Relaxed crystal structures

Gd2GeO5 (P21/c), relaxed in r2SCAN+rVV10:
{"group": "P2_1/c", "cell": {"a": 9.28, "b": 7.08, "c": 6.809, "beta": 105.44}, "sites": [["Gd", "4e", 0.0245, 0.1286, 0.231], ["Gd", "4e", 0.3691, 0.1344, 0.0485], ["Ge", "4e", 0.3027, 0.5899, 0.0256], ["O", "4e", 0.1099, 0.6329, 0.9961], ["O", "4e", 0.111, 0.1163, 0.9341], ["O", "4e", 0.2851, 0.0846, 0.3304], ["O", "4e", 0.3873, 0.7034, 0.4874], ["O", "4e", 0.3971, 0.0589, 0.7229]]}

CsGd2AlTa2O10 (P21/c), relaxed in r2SCAN+rVV10:
{"group": "P2_1/c", "cell": {"a": 15.045, "b": 5.309, "c": 5.384, "beta": 89}, "sites": [["Cs", "2b", 0.5, 0, 0], ["Al", "2c", 0, 0, 0.5], ["Gd", "4e", 0.1214, 0.9954, 0.044], ["Ta", "4e", 0.2737, 0.0013, 0.4924], ["O", "4e", 0.0206, 0.7114, 0.2883], ["O", "4e", 0.1216, 0.079, 0.4741], ["O", "4e", 0.2285, 0.7079, 0.277], ["O", "4e", 0.264, 0.3171, 0.671], ["O", "4e", 0.3902, 0.9555, 0.5038]]}

RbGd2AlTa2O10 (P21/c), relaxed in r2SCAN+rVV10:
{"group": "P2_1/c", "cell": {"a": 14.78, "b": 5.29, "c": 5.364, "beta": 88.86}, "sites": [["Rb", "2b", 0.5, 0, 0], ["Al", "2c", 0, 0, 0.5], ["Gd", "4e", 0.1238, 0.9952, 0.0426], ["Ta", "4e", 0.2798, 0.0003, 0.4897], ["O", "4e", 0.0208, 0.7114, 0.288], ["O", "4e", 0.1242, 0.0789, 0.4735], ["O", "4e", 0.2328, 0.7073, 0.2753], ["O", "4e", 0.2705, 0.3186, 0.6666], ["O", "4e", 0.398, 0.9477, 0.502]]}

TlGd4Al3Ta2O16 (P21/c), relaxed in r2SCAN+rVV10:
{"group": "P2_1/c", "cell": {"a": 22.17, "b": 5.263, "c": 5.329, "beta": 89.24}, "sites": [["Tl", "2b", 0.5, 0, 0], ["Al", "2c", 0, 0, 0.5], ["Al", "4e", 0.1669, 0.0001, 0.4921], ["Gd", "4e", 0.0832, 0.0082, 0.9546], ["Gd", "4e", 0.2494, 0.9948, 0.0338], ["Ta", "4e", 0.3543, -0.0004, 0.4844], ["O", "4e", 0.0131, 0.2846, 0.7142], ["O", "4e", 0.0834, 0.9253, 0.5114], ["O", "4e", 0.1533, 0.2865, 0.705], ["O", "4e", 0.1801, 0.7134, 0.2776], ["O", "4e", 0.2501, 0.0775, 0.4679], ["O", "4e", 0.3223, 0.7064, 0.2703], ["O", "4e", 0.348, 0.3204, 0.6594], ["O", "4e", 0.433, 0.9412, 0.5005]]}

TlGd4Al3Nb2O16 (P21/c), relaxed in r2SCAN+rVV10:
{"group": "P2_1/c", "cell": {"a": 22.127, "b": 5.263, "c": 5.331, "beta": 89.1}, "sites": [["Tl", "2b", 0.5, 0, 0], ["Al", "2c", 0, 0, 0.5], ["Al", "4e", 0.1672, 0.0005, 0.4906], ["Gd", "4e", 0.0834, 0.0082, 0.9536], ["Gd", "4e", 0.2499, 0.9942, 0.0324], ["Nb", "4e", 0.3552, 0.0005, 0.4834], ["O", "4e", 0.0132, 0.2845, 0.714], ["O", "4e", 0.0836, 0.9251, 0.5107], ["O", "4e", 0.1535, 0.2868, 0.7033], ["O", "4e", 0.1806, 0.7131, 0.2761], ["O", "4e", 0.2505, 0.079, 0.4648], ["O", "4e", 0.3228, 0.7057, 0.2668], ["O", "4e", 0.3494, 0.323, 0.6531], ["O", "4e", 0.4336, 0.9402, 0.4973]]}

Gd4InAl3Ta2O16 (P21), relaxed in r2SCAN+rVV10:
{"group": "P2_1", "cell": {"a": 22.39, "b": 5.263, "c": 5.336, "beta": 89.1}, "sites": [["In", "2a", 0.4957, 0.1583, 0.747], ["Al", "2a", 0, -0.0002, 0.25], ["Al", "2a", 0.1652, -0.0003, 0.2403], ["Al", "2a", 0.8347, 0, 0.2596], ["Gd", "2a", 0.0824, 0.0082, 0.7032], ["Gd", "2a", 0.9176, 0.9915, 0.7968], ["Gd", "2a", 0.2468, 0.9955, 0.7808], ["Gd", "2a", 0.7531, 0.0053, 0.7183], ["Ta", "2a", 0.3498, 0.0015, 0.231], ["Ta", "2a", 0.6488, 0.0011, 0.2692], ["O", "2a", 0.013, 0.2846, 0.4638], ["O", "2a", 0.987, 0.715, 0.0362], ["O", "2a", 0.0826, 0.9251, 0.2607], ["O", "2a", 0.9174, 0.0745, 0.2393], ["O", "2a", 0.1518, 0.2865, 0.453], ["O", "2a", 0.8481, 0.713, 0.0467], ["O", "2a", 0.1783, 0.7133, 0.0259], ["O", "2a", 0.8218, 0.2868, 0.4743], ["O", "2a", 0.2477, 0.0758, 0.216], ["O", "2a", 0.7526, 0.9233, 0.285], ["O", "2a", 0.3194, 0.7072, 0.0163], ["O", "2a", 0.6808, 0.2937, 0.4825], ["O", "2a", 0.3433, 0.3195, 0.4083], ["O", "2a", 0.6568, 0.6827, 0.0918], ["O", "2a", 0.4279, 0.9408, 0.2467], ["O", "2a", 0.5698, 0.0394, 0.258]]}

TlTaO3 (Fd-3m), relaxed in r2SCAN+rVV10:
{"group": "Fd-3m", "origin": 2, "cell": {"a": 10.628}, "sites": [["Tl", "16d", 0.5, 0.5, 0.5], ["Ta", "16c", 0, 0, 0], ["O", "48f", 0.3109, 0.125, 0.125]]}

TlGd4Al3Ta2O16 (P21/c), relaxed in r2SCAN:
{"group": "P2_1/c", "cell": {"a": 22.309, "b": 5.274, "c": 5.354, "beta": 89.09}, "sites": [["Tl", "2b", 0.5, 0, 0], ["Al", "2c", 0, 0, 0.5], ["Al", "4e", 0.1662, 0, 0.4903], ["Gd", "4e", 0.0829, 0.0087, 0.9518], ["Gd", "4e", 0.2485, 0.995, 0.0327], ["Ta", "4e", 0.3529, -0.0006, 0.4814], ["O", "4e", 0.0132, 0.2852, 0.7132], ["O", "4e", 0.0831, 0.9244, 0.5115], ["O", "4e", 0.1525, 0.2875, 0.7022], ["O", "4e", 0.1796, 0.7125, 0.2766], ["O", "4e", 0.2489, 0.0782, 0.4643], ["O", "4e", 0.3212, 0.7071, 0.2668], ["O", "4e", 0.3465, 0.3174, 0.6596], ["O", "4e", 0.4313, 0.9415, 0.4944]]}

TlGd4Al3Ta2O16 (Cc), relaxed in r2SCAN+rVV10:
{"group": "Cc", "cell": {"a": 44.502, "b": 5.258, "c": 5.337, "beta": 96.24}, "sites": [["Tl", "4a", 0, 0.2443, 0], ["Gd", "4a", 0.125, 0.2447, 0.0405], ["Gd", "4a", 0.2083, 0.2584, 0.2055], ["Gd", "4a", 0.2917, 0.2416, 0.1979], ["Gd", "4a", 0.3749, 0.2553, 0.363], ["Al", "4a", 0.1663, 0.2503, 0.6246], ["Al", "4a", 0.25, 0.25, 0.7017], ["Al", "4a", 0.3336, 0.2497, 0.7788], ["Ta", "4a", 0.0726, 0.2472, 0.5376], ["Ta", "4a", 0.4273, 0.2527, 0.8664], ["O", "4a", 0.0338, 0.1652, 0.4769], ["O", "4a", 0.0749, 0.4327, 0.8622], ["O", "4a", 0.0893, 0.042, 0.2698], ["O", "4a", 0.1246, 0.3286, 0.6068], ["O", "4a", 0.1597, 0.037, 0.3319], ["O", "4a", 0.1732, 0.4632, 0.9189], ["O", "4a", 0.2082, 0.1753, 0.6476], ["O", "4a", 0.2434, 0.4651, 0.9812], ["O", "4a", 0.2565, 0.0349, 0.4222], ["O", "4a", 0.2918, 0.3247, 0.7558], ["O", "4a", 0.3268, 0.0369, 0.4844], ["O", "4a", 0.3402, 0.4629, 0.0715], ["O", "4a", 0.3753, 0.1714, 0.7965], ["O", "4a", 0.4107, 0.458, 0.1336], ["O", "4a", 0.425, 0.0675, 0.5417], ["O", "4a", 0.4662, 0.3344, 0.9186]]}

RbGd2AlTa2O10 (C2/c), relaxed in r2SCAN+rVV10:
{"group": "C2/c", "cell": {"a": 29.944, "b": 5.281, "c": 5.366, "beta": 99.22}, "sites": [["Rb", "4e", 0, 0.7601, 0.25], ["Al", "4d", 0.25, 0.25, 0.5], ["Gd", "8f", 0.312, 0.245, 0.1054], ["Ta", "8f", 0.39, 0.25, 0.6302], ["O", "8f", 0.2604, 0.961, 0.2988], ["O", "8f", 0.3121, 0.3289, 0.5358], ["O", "8f", 0.3664, 0.9569, 0.3925], ["O", "8f", 0.3854, 0.5687, 0.8027], ["O", "8f", 0.4491, 0.1968, 0.702]]}

TlGd4Al3Ta2O16 (Pc), relaxed in r2SCAN+rVV10:
{"group": "Pc", "cell": {"a": 22.206, "b": 5.262, "c": 5.333, "beta": 90.66}, "sites": [["Tl", "2a", 0, 0.2496, 0], ["Gd", "2a", 0.251, 0.2448, 0.0992], ["Gd", "2a", 0.4169, 0.2583, 0.0183], ["Gd", "2a", 0.5831, 0.2417, 0.1087], ["Gd", "2a", 0.749, 0.2552, 0.0276], ["Al", "2a", 0.3334, 0.2501, 0.5568], ["Al", "2a", 0.5, 0.25, 0.5635], ["Al", "2a", 0.6666, 0.2499, 0.5702], ["Ta", "2a", 0.1464, 0.2495, 0.5502], ["Ta", "2a", 0.8535, 0.2504, 0.5761], ["O", "2a", 0.0679, 0.191, 0.5715], ["O", "2a", 0.1528, 0.4302, 0.2259], ["O", "2a", 0.1784, 0.0435, 0.836], ["O", "2a", 0.2504, 0.3274, 0.5332], ["O", "2a", 0.3202, 0.0367, 0.8425], ["O", "2a", 0.347, 0.4634, 0.2694], ["O", "2a", 0.4167, 0.1752, 0.5756], ["O", "2a", 0.4869, 0.4653, 0.2776], ["O", "2a", 0.5131, 0.0347, 0.8494], ["O", "2a", 0.5833, 0.3248, 0.5514], ["O", "2a", 0.653, 0.0367, 0.8576], ["O", "2a", 0.6798, 0.4632, 0.2845], ["O", "2a", 0.7496, 0.1725, 0.5939], ["O", "2a", 0.8216, 0.4566, 0.2909], ["O", "2a", 0.8472, 0.0698, 0.9006], ["O", "2a", 0.9323, 0.3093, 0.5647]]}

TlGd4Al3Ta2O16 (C2/c), relaxed in r2SCAN+rVV10:
{"group": "C2/c", "cell": {"a": 44.47, "b": 5.259, "c": 5.335, "beta": 96.14}, "sites": [["Tl", "4e", 0, 0.2432, 0.75], ["Gd", "8f", 0.125, 0.2447, 0.8407], ["Gd", "8f", 0.2083, 0.2584, 0.0042], ["Al", "8f", 0.1663, 0.2503, 0.4241], ["Al", "4d", 0.25, 0.25, 0.5], ["Ta", "8f", 0.0725, 0.2473, 0.3381], ["O", "8f", 0.0336, 0.1658, 0.2823], ["O", "8f", 0.0749, 0.4324, 0.6631], ["O", "8f", 0.0892, 0.0421, 0.0704], ["O", "8f", 0.1246, 0.3286, 0.4069], ["O", "8f", 0.1597, 0.0369, 0.1316], ["O", "8f", 0.1731, 0.4633, 0.7182], ["O", "8f", 0.2082, 0.1753, 0.4466], ["O", "8f", 0.2434, 0.4652, 0.7795]]}
